Relaxed structures: amorphous SiO2/HfO2 with an oxide layer of 50% Al and 50% Mo

Each slab has the added oxide between SiO2 below and HfO2 above. Learned potentials melted, quenched and relaxed it. DFT then relaxed only its middle, for up to 12 steps.

A slab (Al4Hf24Mo4O114Si24), relaxed in r2SCAN:
170
Lattice="10.5 0 0 0 10.5 0 0 0 30" pbc="T T F"
O 4.413 2.258 5.389
O 3.94 5.146 5.439
O 2.058 3.404 5.578
O 4.41 7.723 5.693
O 2.868 0.084 5.85
O 1.858 6.798 5.848
O 5.436 10.142 5.78
Si 3.628 3.621 5.923
O 9.622 7.086 5.897
Si 4.308 0.776 6.138
O 0.536 1.276 6.087
O 7.02 7.79 6.055
Si 3.434 6.524 6.175
Si 5.616 8.594 6.344
O 0.703 9.109 6.268
O 10.113 3.799 6.419
Si 0.883 2.815 6.507
O 7.891 5.193 6.528
Si 0.564 7.515 6.525
Si 8.194 6.815 6.649
Si 1.424 10.497 6.586
O 8.135 2.381 7.24
Si 8.693 3.921 7.192
O 3.928 3.719 7.512
O 4.317 1.161 7.729
O 3.536 6.479 7.785
O 1.507 2.741 8.023
O 5.439 8.671 7.961
O 0.491 7.145 8.121
O 1.609 0.13 8.208
O 8.406 7.182 8.229
O 6.822 0.281 8.258
Si 7.302 1.797 8.524
Si 4.563 2.6 8.466
O 6.127 2.892 8.564
O 8.848 4.271 8.753
Si 1.221 1.483 9.01
Si 6.03 9.64 9.111
O 10.127 1.57 9.208
Si 9.74 7.282 9.168
Si 3.561 6.482 9.388
O 5.136 6.56 9.86
O 9.781 8.746 9.863
O 4.084 2.77 9.979
O 2.981 5.105 10.008
O 7.797 1.766 10.068
O 2.591 7.621 10.071
O 7.032 8.85 10.102
O 4.821 10.184 10.067
Si 8.887 4.702 10.287
O 9.763 6.095 10.305
O 1.827 1.454 10.517
Si 9.318 1.827 10.582
O 7.375 5.064 10.7
Si 3.757 4.043 10.939
O 9.508 3.395 11.103
Si 6.028 5.876 11.057
Si 9.84 9.392 11.361
O 9.671 0.518 11.487
Si 2.205 8.08 11.585
O 5.019 4.759 11.674
Si 7.026 8.592 11.709
Si 4.525 10.087 11.673
O 0.831 8.919 11.839
Si 2.453 1.807 12.003
O 6.494 7.089 12.029
O 2.816 3.397 12.052
O 3.469 8.928 12.079
O 3.837 0.95 12.193
O 8.567 8.785 12.198
O 5.953 9.645 12.329
O 2.091 6.755 12.566
O 1.445 1.651 13.228
O 6.416 0.882 14.197
Mo 1.425 6.226 14.222
O 10.308 6.642 14.274
O 1.524 4.452 14.393
Al 0.99 2.686 14.541
O 4.83 9.07 15.128
O 9.886 2.663 15.179
O 2.256 7.232 15.463
Mo 6.059 10.37 15.484
O 7.591 9.515 16.033
O 1.637 2.099 16.131
O 4.012 3.255 16.137
O 4.54 6.181 16.545
O 7.538 6.561 16.535
Hf 3.758 8.095 16.636
O 5.236 0.902 16.677
Hf 10.274 2.38 17.069
Al 7.314 8.127 17.092
O 2.927 9.889 17.131
Hf 3.246 1.511 17.18
Mo 4.018 4.601 17.309
Al 7.53 5.058 17.325
O 8.964 4.027 17.478
O 2.353 4.874 17.456
O 5.682 8.839 17.685
O 6.096 4.211 17.793
O 9.607 0.722 17.858
O 3.932 2.723 18.61
O 1.786 1.085 18.719
O 3.51 7.873 18.66
O 0.544 3.257 18.832
O 7.902 8.414 18.759
O 0.325 6.269 18.983
O 7.364 0.421 19.086
O 0.603 8.951 19.088
O 4.391 0.166 19.178
O 4.362 5.308 19.209
O 7.686 5.546 19.162
Hf 2.443 9.657 19.238
Hf 9.728 4.697 19.284
Mo 5.959 9.788 19.315
Hf 9.352 9.834 19.257
Al 6 4.697 19.561
Hf 0.954 2.031 20.432
O 6.03 3.111 20.414
Hf 4.102 2.007 20.509
Hf 3.877 6.825 20.48
O 5.925 8.443 20.472
O 9.18 3.131 20.557
Hf 7.801 7.074 20.582
Hf 0.666 7.325 20.592
Hf 7.664 1.906 20.658
O 2.458 8.358 20.828
O 9.328 8.369 20.848
O 9.437 0.581 20.859
O 2.498 3.067 20.902
O 2.463 0.511 20.975
O 5.923 0.55 21.037
O 2.28 5.86 21.041
O 5.963 5.895 21.007
O 9.397 5.825 21.069
O 0.656 1.716 22.665
O 4.157 1.714 22.662
O 7.658 1.714 22.663
O 0.656 6.967 22.672
O 4.156 6.965 22.667
O 7.661 6.964 22.67
O 0.659 4.441 22.865
O 4.157 4.44 22.863
O 7.66 4.439 22.862
O 0.659 9.689 22.862
O 4.159 9.688 22.859
O 7.663 9.688 22.862
Hf 2.409 0.304 23.147
Hf 5.911 0.302 23.147
Hf 9.41 0.304 23.149
Hf 2.408 5.555 23.155
Hf 5.91 5.553 23.153
Hf 9.409 5.555 23.156
Hf 4.158 2.965 24.248
Hf 7.659 2.965 24.249
Hf 0.658 2.967 24.251
Hf 0.659 8.22 24.255
Hf 4.159 8.218 24.251
Hf 7.661 8.217 24.253
O 2.411 1.673 24.618
O 5.909 1.673 24.616
O 9.406 1.672 24.621
O 2.414 6.924 24.627
O 5.906 6.925 24.622
O 9.407 6.922 24.631
O 2.407 4.113 24.678
O 5.909 4.113 24.676
O 9.409 4.112 24.678
O 2.408 9.366 24.675
O 5.911 9.365 24.674
O 9.411 9.364 24.678

A slab (Al4Hf24Mo4O114Si24), relaxed in r2SCAN:
170
Lattice="10.5 0 0 0 10.5 0 0 0 30" pbc="T T F"
O 0.461 9.756 5.377
O 0.655 1.933 5.482
O 9.621 7.134 5.572
O 3.019 0.403 5.809
O 9.746 4.379 5.876
Si 1.363 0.512 5.986
Si 9.87 8.713 6.07
O 8.379 9.39 6.06
Si 10.28 2.947 6.467
Si 9.252 5.818 6.52
O 5.738 10.232 6.489
O 7.651 5.815 6.925
O 3.642 8.702 6.928
Si 4.124 10.233 6.867
O 8.962 2.128 7.005
O 4.944 6.432 7.003
Si 7.14 9.61 7.117
O 2.16 6.698 7.466
O 0.056 8.493 7.523
O 1.25 0.537 7.602
Si 3.674 7.267 7.638
Si 6.43 6.566 7.718
O 0.745 3.134 7.782
O 6.796 8.162 7.781
O 10.139 5.967 7.876
Si 0.728 7.141 8.118
O 7.773 0.113 8.231
O 4.055 0.388 8.36
Si 8.644 1.46 8.457
Si 0.999 1.764 8.639
O 6.143 5.999 9.239
O 3.961 7.389 9.233
O 10.047 1.362 9.28
O 7.642 2.301 9.45
O 2.345 1.955 9.511
Si 3.788 1.256 9.706
O 3.52 4.945 9.736
O 1.064 7.101 9.72
O 5.081 2.211 10.03
Si 4.681 6.119 9.967
O 0.834 4.127 10.246
O 10.461 9.368 10.403
Si 2.044 5.005 10.454
Si 6.583 2.015 10.637
Si 1 8.184 10.941
O 3.606 0.423 11.066
O 6.742 0.545 11.315
O 2.493 8.615 11.295
O 7.903 8.719 11.448
O 4.849 6.265 11.558
O 5.18 8.969 11.669
Si 9.464 9.085 11.688
O 2.251 5.936 11.765
O 6.914 3.027 11.901
Si 3.663 9.566 11.899
Si 6.634 9.588 12.009
O 10.473 7.869 12.203
O 9.488 2.597 12.511
Si 3.641 5.943 12.618
O 9.44 10.393 12.629
Si 8.036 3.136 13.05
O 3.883 4.371 13.021
Si 9.654 1.249 13.416
O 3.391 9.742 13.464
O 6.795 9.631 13.635
O 3.62 6.93 13.849
O 7.916 4.364 14.019
O 1.432 4.775 14.149
O 8.142 1.702 14.205
O 5.095 2.137 14.315
O 8.615 7.136 14.288
O 0.26 1.107 14.51
Mo 4.333 3.613 14.641
Al 3.577 8.475 14.6
Si 6.545 9.508 15.218
O 5.512 4.766 15.335
O 5.141 8.733 15.49
Al 7.242 4.608 15.634
O 2.999 3.354 15.733
Mo 1.076 4.669 15.797
O 6.514 0.49 15.889
Si 7.686 1.596 15.862
O 10.195 5.789 15.924
Mo 8.976 7.361 15.908
O 10.422 8.453 15.897
O 7.655 8.71 16.081
Al 0.203 1.355 16.223
O 2.773 8.48 16.175
O 7.35 3.041 16.369
O 0.389 3.086 16.372
O 8.962 1.013 16.718
O 7.884 5.868 16.7
O 2.09 5.624 16.95
O 1.289 0.242 17.023
Al 1.241 8.925 16.963
O 4.978 6.258 17.423
Hf 4.422 8.231 17.444
O 9.2 7.543 18.272
O 5.827 9.362 18.328
O 1.17 7.923 18.441
O 3.278 9.767 18.638
O 6.534 4.546 18.735
O 10.237 10.042 18.834
O 6.721 1.568 18.859
O 3.309 1.808 18.883
O 10.359 2.055 18.861
O 3.482 4.729 18.921
O 10.332 5.066 18.873
Hf 8.37 5.846 18.872
Hf 8.677 0.792 18.999
Hf 1.711 5.91 18.96
O 6.638 6.985 19.023
O 3.524 7.204 18.998
Hf 1.508 0.658 19.128
Hf 4.925 0.521 19.205
Mo 5.103 5.73 19.206
Hf 10.171 8.365 19.965
O 8.203 9.672 20.135
Hf 6.776 3.122 20.309
Hf 10.315 3.448 20.335
Hf 6.673 8.455 20.34
Hf 3.28 3.223 20.364
O 8.441 4.331 20.378
Hf 3.042 8.568 20.423
O 1.611 4.417 20.485
O 5.085 4.321 20.644
O 1.462 9.738 20.577
O 8.548 1.852 20.739
O 1.455 7.102 20.748
O 8.564 7.094 20.718
O 4.927 9.607 20.691
O 5.026 1.819 20.807
O 1.54 1.92 20.788
O 5.036 6.886 20.792
O 3.258 2.972 22.436
O 6.76 2.973 22.437
O 10.261 2.97 22.439
O 3.261 8.222 22.434
O 6.763 8.223 22.433
O 10.263 8.223 22.433
O 3.26 0.445 22.629
O 6.762 0.447 22.631
O 10.26 0.444 22.633
O 3.261 5.695 22.632
O 6.758 5.695 22.631
O 10.257 5.695 22.633
Hf 1.51 1.559 22.921
Hf 5.011 1.56 22.918
Hf 8.512 1.56 22.922
Hf 1.509 6.809 22.917
Hf 5.01 6.811 22.918
Hf 8.508 6.809 22.919
Hf 3.259 4.223 24.021
Hf 6.757 4.223 24.021
Hf 10.259 4.223 24.023
Hf 3.26 9.473 24.019
Hf 6.761 9.474 24.019
Hf 10.26 9.47 24.02
O 1.511 0.118 24.446
O 5.009 0.119 24.443
O 8.509 0.12 24.448
O 1.51 2.927 24.393
O 5.009 2.926 24.391
O 8.511 2.928 24.394
O 1.509 5.368 24.444
O 5.009 5.369 24.446
O 8.506 5.369 24.447
O 1.509 8.177 24.388
O 5.012 8.179 24.389
O 8.51 8.178 24.39

A slab (Al4Hf24Mo4O114Si24), relaxed in r2SCAN:
170
Lattice="10.5 0 0 0 10.5 0 0 0 30" pbc="T T F"
O 3.448 8.718 5.348
O 0.634 7.739 5.503
O 6.03 9.548 5.477
O 8.596 8.468 5.836
O 4.009 0.845 5.944
O 7.993 0.663 6.109
Si 2.166 7.961 6.074
Si 4.506 9.771 6.059
O 9.42 3.087 6.228
O 9.349 5.873 6.319
O 2.666 6.396 6.3
Si 7.485 9.611 6.25
O 3.148 3.468 6.411
Si 9.773 7.464 6.392
O 10.472 0.589 6.494
Si 9.185 1.55 6.787
Si 3.411 1.947 7.007
Si 9.834 4.478 7.033
Si 2.521 4.906 7.008
O 0.948 4.583 7.182
O 1.863 9.152 7.188
Si 1.078 0.036 7.549
O 2.069 1.305 7.665
O 4.611 9.432 7.657
O 7.209 9.273 7.813
O 10.144 7.732 7.969
O 4.399 2.02 8.304
O 8.902 1.745 8.387
O 3.348 5.159 8.365
O 9.188 4.302 8.521
O 6.761 4.671 8.505
Si 5.838 8.989 8.611
Si 7.915 3.403 8.828
O 0.243 10.16 8.889
O 5.655 7.423 9
Si 10.194 8.696 9.339
Si 6.251 5.918 9.538
Si 4.015 1.898 9.9
O 5.788 9.804 9.946
Si 3.491 4.889 9.955
O 3.092 0.579 10.217
O 7.323 2.98 10.232
O 3.299 3.305 10.305
O 0.607 7.769 10.274
O 8.955 9.257 10.299
O 4.992 5.32 10.365
O 7.475 6.126 10.625
O 2.411 5.831 10.687
O 5.322 1.619 10.842
O 2.984 8.434 10.961
Si 1.861 7.275 11.166
Si 5.758 0.111 11.313
O 8.998 1.474 11.326
Si 3.105 9.977 11.431
Si 8.749 10.353 11.499
Si 8.001 2.696 11.666
O 7.191 10.303 11.989
O 8.583 4.122 12.094
Si 8.074 5.681 12.085
O 4.528 10.101 12.231
O 1.876 10.325 12.368
O 9.421 6.45 12.505
O 1.395 7.113 12.705
O 9.797 10.068 12.692
O 6.947 2.312 12.874
O 6.926 5.937 13.206
Si 0.637 0.284 13.255
O 0.795 4.596 13.251
O 0.688 1.881 13.411
Si 0.277 6.135 13.377
O 5.261 4.075 13.895
O 4.399 6.738 14.082
Si 0.809 3.299 14.258
Mo 6.377 2.522 14.634
Mo 5.612 5.708 14.568
O 0.809 9.995 14.674
O -0.001 6.505 14.93
O 2.161 3.323 15.131
O 9.96 3.386 15.093
O 7.212 1.133 15.319
O 4.802 2.149 15.416
O 7.297 3.74 15.571
O 6.855 6.53 15.768
Al 3.596 3.361 16.047
O 4.581 4.88 16.248
Al 8.954 3.565 16.433
O 7.539 9.395 16.4
Mo 1.101 9.987 16.456
O 2.857 10.176 16.544
O 5.033 8.207 16.668
O 1.716 8.06 16.843
O 0.533 1.127 16.852
Hf 10.334 6.851 16.857
Al 7.614 0.607 17.015
O 10.062 8.966 17.019
Mo 6.814 7.903 17.061
O 8.687 2.007 17.256
O 9.557 4.886 17.455
O 3.581 3.019 17.804
O 8.545 7.337 17.823
Hf 3.453 8.52 17.831
O 6.349 0.651 18.2
O 3.216 6.529 18.325
Hf 4.574 5.01 18.365
O 6.075 6.295 18.364
O 0.736 3.311 18.713
O 6.597 8.659 18.694
Hf 10.183 1.538 18.756
O 5.912 3.411 18.762
O 0.432 6.82 18.843
O 0.962 10.176 18.752
Hf 4.741 1.653 18.889
O 3.832 10.322 18.86
O 8.771 0.025 19.11
Hf 9.869 8.699 19.219
Al 9.84 4.561 19.283
O 8.949 2.939 19.694
O 2.967 8.37 19.945
O 8.339 5.316 20.003
O 3.186 4.826 20.066
Hf 2.016 6.607 20.11
Hf 6.977 6.874 20.158
Hf 6.975 10.07 20.156
Hf 1.965 3.261 20.289
Hf 7.157 3.575 20.297
Hf 2.262 10.282 20.298
O 3.263 1.709 20.353
O 8.368 8.405 20.479
O 6.065 1.497 20.64
O 0.683 1.458 20.652
O 0.571 4.947 20.672
O 5.87 5.152 20.747
O 5.785 8.545 20.837
O 0.638 8.607 20.766
O 1.799 3.293 22.364
O 7.049 3.283 22.365
O 1.802 6.781 22.359
O 7.051 6.785 22.362
O 1.801 10.284 22.363
O 7.052 10.279 22.364
O 4.524 3.283 22.558
O 9.772 3.288 22.555
O 4.526 6.782 22.555
O 9.775 6.785 22.552
O 4.526 10.282 22.555
O 9.777 10.288 22.558
Hf 0.39 1.538 22.848
Hf 5.64 1.532 22.849
Hf 0.392 5.037 22.845
Hf 5.641 5.034 22.848
Hf 0.393 8.534 22.843
Hf 5.644 8.532 22.848
Hf 3.055 3.284 23.947
Hf 8.306 3.285 23.948
Hf 3.056 6.782 23.944
Hf 8.309 6.783 23.945
Hf 3.057 10.281 23.946
Hf 8.307 10.283 23.947
O 1.763 1.54 24.317
O 7.012 1.533 24.318
O 1.764 5.04 24.321
O 7.015 5.037 24.318
O 1.765 8.534 24.315
O 7.016 8.534 24.322
O 4.203 1.531 24.371
O 9.454 1.536 24.373
O 4.206 5.033 24.372
O 9.456 5.035 24.371
O 4.205 8.532 24.372
O 9.457 8.533 24.368

A slab (Al4Hf24Mo4O114Si24), relaxed in r2SCAN:
170
Lattice="10.5 0 0 0 10.5 0 0 0 30" pbc="T T F"
O 0.962 0.732 5.542
O 6.463 9.793 5.488
O 8.982 10.395 5.549
O 8.366 7.775 5.726
O 3.79 0.089 5.77
O 9.45 2.54 5.79
O 7.145 3.904 5.869
Si 9.97 1.032 6.149
O 9.337 5.275 6.099
Si 7.912 9.303 6.067
O 4.889 5.607 6.172
O 4.597 8.189 6.217
Si 5.062 9.721 6.326
Si 2.286 0.317 6.406
O 4.737 3.018 6.412
Si 8.681 3.822 6.437
Si 5.747 4.28 6.604
Si 9.066 6.73 6.781
Si 4.341 6.861 7.077
O 0.046 7.358 7.111
O 1.889 9.407 7.118
O 2.49 1.681 7.279
O 2.732 6.909 7.423
Si 3.699 2.698 7.602
Si 1.471 7.931 7.675
O 7.829 9.237 7.701
O 9.979 0.842 7.765
O 5.452 10.163 7.865
O 8.011 6.479 8.041
O 8.748 3.639 8.057
O 3.157 4.156 8.142
O 6.177 4.528 8.155
O 5.326 6.929 8.387
O 4.516 2.015 8.821
O 0.675 4.201 8.781
Si 6.609 5.971 8.761
Si 6.807 9.943 8.756
O 7.692 0.734 9.22
Si 9.327 0.808 9.249
Si 9.73 3.684 9.321
O 1.202 8.132 9.274
Si 2.139 3.937 9.45
O 9.74 2.205 9.977
O 2.352 2.409 10.04
O 9.915 10.013 10
O 6.245 9.217 10.069
Si 3.827 1.717 10.256
O 6.856 6.079 10.317
O 9.283 4.774 10.424
Si 0.155 8.635 10.409
O 3.902 0.112 10.479
O 9.494 7.475 10.608
O 2.365 4.845 10.778
Si 4.973 9.524 11.041
Si 9.561 6.053 11.357
O 4.226 8.148 11.364
O 4.537 2.415 11.522
O 6.588 3.972 11.826
Si 6.765 5.557 11.811
O 0.916 8.835 11.809
O 0.45 5.986 12.123
Si 1.924 5.313 12.285
O 5.655 10.088 12.393
O 8.287 5.887 12.483
Si 5.459 3.12 12.643
O 5.704 6.391 12.63
Si 4.334 7.271 12.731
O 2.994 6.393 12.771
O 1.71 4.242 13.478
O 6.236 2.008 13.553
Mo 0.843 9.492 13.607
O 10.032 0.067 13.745
O 4.738 4.091 13.658
O 2.26 10.393 13.877
O 4.48 8.182 14.019
Mo 5.978 0.26 14.091
Al 8.393 5.554 14.365
O 9.889 4.803 14.625
O 7.426 10.15 14.718
Si 0.923 4.505 14.899
O 0.664 8.2 14.884
O 7.335 4.296 14.979
O 7.976 7.003 15.086
O 4.765 0.003 15.261
Hf 5.303 4.293 15.597
O 0.978 3.154 15.838
O 3.617 3.182 15.838
O 1.6 5.665 15.8
O 4.689 6.113 15.889
Hf 4.54 8.063 15.996
O 8.916 1.632 16.2
Al 7.781 7.888 16.489
O 9.163 9.058 16.548
O 6.19 2.417 16.573
O 2.788 8.558 16.6
Hf 1.248 7.37 16.729
O 6.276 8.774 16.744
Hf 8.016 3.45 16.802
Mo 2.361 2.906 17.062
Mo 9.003 0.196 17.217
O 2.315 1.26 17.364
O 6.495 4.756 17.36
O 9.471 4.076 17.958
O 7.72 7.259 18.148
O 7.567 0.208 18.236
O 10.455 0.325 18.193
O 4.1 3.268 18.316
O 10.457 6.887 18.288
O 2.386 6.701 18.37
Hf 5.703 2.003 18.509
O 5.025 7.386 18.546
O 1.656 3.876 18.552
O 4.932 0.176 18.712
Hf 6.358 5.825 18.949
Hf 6.244 9.039 18.912
O 7.5 2.81 18.964
Al 1.168 5.598 19.148
Hf 9.12 3.668 19.896
Hf 9.098 7.293 19.889
O 2.494 9.385 19.879
Hf 0.884 0.165 20.029
Hf 3.52 7.229 19.968
O 2.511 1.493 20.133
O 7.907 5.479 20.085
Al 3.818 0.105 20.212
Hf 3.223 3.483 20.151
O 7.618 8.611 20.199
O 4.958 5.458 20.349
O 10.303 2.008 20.408
O 2.453 5.414 20.431
O 10.36 5.368 20.375
O 10.388 8.917 20.43
O 4.97 2.098 20.464
O 4.889 8.971 20.502
O 3.808 0.187 22.096
O 9.061 0.193 22.082
O 3.809 3.676 22.103
O 9.061 3.688 22.082
O 3.811 7.175 22.096
O 9.063 7.186 22.08
O 1.086 0.189 22.292
O 6.331 0.189 22.28
O 1.086 3.687 22.295
O 6.333 3.687 22.286
O 1.089 7.189 22.287
O 6.335 7.185 22.276
Hf 5.214 1.937 22.582
Hf 10.47 1.939 22.574
Hf 5.216 5.435 22.581
Hf 10.472 5.439 22.57
Hf 5.218 8.935 22.573
Hf 10.473 8.938 22.571
Hf 2.553 0.185 23.683
Hf 7.802 0.189 23.665
Hf 2.551 3.684 23.687
Hf 7.805 3.689 23.667
Hf 2.553 7.184 23.681
Hf 7.804 7.188 23.662
O 9.092 1.942 24.039
O 9.093 5.442 24.034
O 3.845 8.93 24.044
O 9.092 8.939 24.032
O 1.401 1.936 24.111
O 3.845 1.929 24.06
O 6.653 1.938 24.102
O 1.401 5.439 24.107
O 3.844 5.433 24.055
O 6.654 5.442 24.102
O 1.402 8.936 24.109
O 6.653 8.938 24.095

A slab (Al4Hf24Mo4O114Si24), relaxed in r2SCAN:
170
Lattice="10.5 0 0 0 10.5 0 0 0 30" pbc="T T F"
O 3.967 4.629 5.302
O 3.258 1.998 5.537
O 1.226 3.705 5.593
O 4.621 7.228 5.635
Si 2.859 3.557 5.897
O 6.643 5.344 5.965
Si 5.016 5.669 6.049
O 9.304 4.615 6.345
O 6.356 9.007 6.299
O 9.648 1.973 6.365
O 8.404 7.239 6.403
O 3.869 9.921 6.354
O 8.76 9.915 6.526
Si 10.417 3.417 6.576
Si 4.815 8.59 6.569
Si 8.084 5.656 6.73
Si 3.644 0.997 6.784
Si 7.81 8.662 6.931
Si 8.967 0.831 7.314
O 5.014 1.647 7.372
O 2.965 3.715 7.508
O 4.716 5.544 7.627
O 2.458 1.23 7.926
O 7.546 1.38 7.872
O 0.539 3.223 8.094
O 4.599 8.04 8.098
O 2.336 6.853 8.282
O 8.011 5.58 8.358
Si 6.07 1.26 8.52
Si 2.073 2.758 8.46
Si 3.93 6.607 8.524
O 9.85 0.458 8.608
O 7.625 8.585 8.564
O 5.637 10.237 8.888
O 10.43 6.488 9.082
O 0.984 8.976 9.174
Si 1.213 7.408 9.326
Si 6.37 8.972 9.457
Si 9.002 5.905 9.683
Si 0.243 10.273 9.744
O 5.87 2.163 9.784
O 2.488 3.211 9.932
O 4.185 6.462 10.116
O 1.312 0.702 10.452
O 9.13 4.686 10.715
O 8.335 7.035 10.66
O 1.736 7.159 10.801
O 9.694 2.229 10.9
O 9.722 9.685 10.862
O 6.456 8.673 10.995
Si 5.8 2.458 11.379
Si 3.106 6.56 11.407
Si 2.885 3.528 11.496
O 4.491 3.343 11.647
Si 8.825 3.346 11.632
Al 0.638 1.672 11.721
O 7.197 3.19 11.66
O 2.729 5.082 11.875
Si 7.629 7.814 11.87
O 5.557 1.083 12.183
O 1.889 2.659 12.385
Si 10.029 9.532 12.455
O 3.544 7.556 12.557
O 3.215 10.423 12.731
O 8.609 8.721 12.783
O 6.773 6.87 12.892
O 0.835 8.763 12.909
O 10.252 0.61 12.985
O 9.29 3.261 13.196
Al 2.561 8.876 13.195
Si 4.497 0.618 13.355
O 7.834 0.881 14.075
Al 9.403 1.778 14.13
O 6.295 4.304 14.057
O 5.406 9.883 14.084
O 4.384 1.691 14.52
Mo 6.508 5.896 14.478
O 2.95 8.874 14.928
Mo 6.845 10.333 15.094
O 7.584 8.838 15.295
O 8.019 5.96 15.422
O 3.438 4.232 15.528
O 5.157 6.246 15.599
O 10 1.593 15.706
O 0.154 7.021 15.816
Al 3.759 2.553 15.922
O 2.776 6.655 16.424
Si 3.846 5.428 16.466
O 6.839 0.794 16.643
O 2.347 1.828 16.601
Mo 3.08 8.451 16.641
Mo 9.259 6.731 16.709
O 5.214 2.806 16.97
O 7.965 3.272 17.067
O 4.675 9.038 17.131
Hf 0.577 1.649 17.308
Si 6.713 2.326 17.285
O 1.67 9.257 17.262
O 8.722 8.245 17.4
O 9.554 5.487 17.913
O 4.214 5.211 17.979
O 0.2 0.256 18.711
O 10.267 2.781 18.795
O 6.689 2.317 18.943
O 3.198 7.834 18.961
O 3.363 2.659 19.148
Hf 8.512 3.861 19.129
O 6.769 4.884 19.123
O 6.719 7.709 19.133
O 6.754 10.191 19.092
O 3.309 10.357 19.183
Hf 4.956 3.775 19.279
O 10.334 8.055 19.297
Hf 8.397 8.969 19.425
Hf 5.002 9.165 19.434
Hf 1.565 9.27 19.456
O 1.523 5.517 20.243
Hf 10.409 1.472 20.544
O 8.781 5.384 20.478
O 8.703 0.108 20.619
Hf 6.817 1.111 20.638
Hf 3.25 1.357 20.607
O 4.811 5.323 20.63
Hf 6.729 6.356 20.559
Hf 3.188 6.535 20.565
Hf 10.417 6.554 20.645
O 1.455 0.121 20.904
O 5.068 0.094 20.897
O 8.519 2.673 20.885
O 5.163 2.629 21.047
O 4.988 7.858 21.025
O 1.505 2.593 21.115
O 8.423 7.84 21.074
O 1.631 7.94 21.106
O 3.293 1.481 22.712
O 6.79 1.483 22.71
O 10.289 1.481 22.707
O 3.293 6.731 22.71
O 6.786 6.732 22.712
O 10.291 6.73 22.707
O 3.294 4.008 22.903
O 6.787 4.009 22.904
O 10.293 4.006 22.902
O 3.293 9.258 22.903
O 6.789 9.26 22.902
O 10.291 9.258 22.902
Hf 1.543 2.892 23.19
Hf 5.04 2.891 23.194
Hf 8.54 2.893 23.192
Hf 1.541 8.144 23.189
Hf 5.041 8.141 23.193
Hf 8.54 8.144 23.192
Hf 3.293 0.227 24.294
Hf 6.792 0.229 24.294
Hf 10.292 0.231 24.292
Hf 3.293 5.478 24.294
Hf 6.79 5.477 24.296
Hf 10.292 5.478 24.291
O 1.537 1.524 24.664
O 5.045 1.522 24.67
O 8.543 1.522 24.667
O 1.544 4.33 24.718
O 5.039 4.328 24.725
O 8.54 4.328 24.718
O 1.538 6.772 24.661
O 5.041 6.771 24.668
O 8.543 6.769 24.662
O 1.544 9.582 24.715
O 5.042 9.579 24.721
O 8.54 9.58 24.718
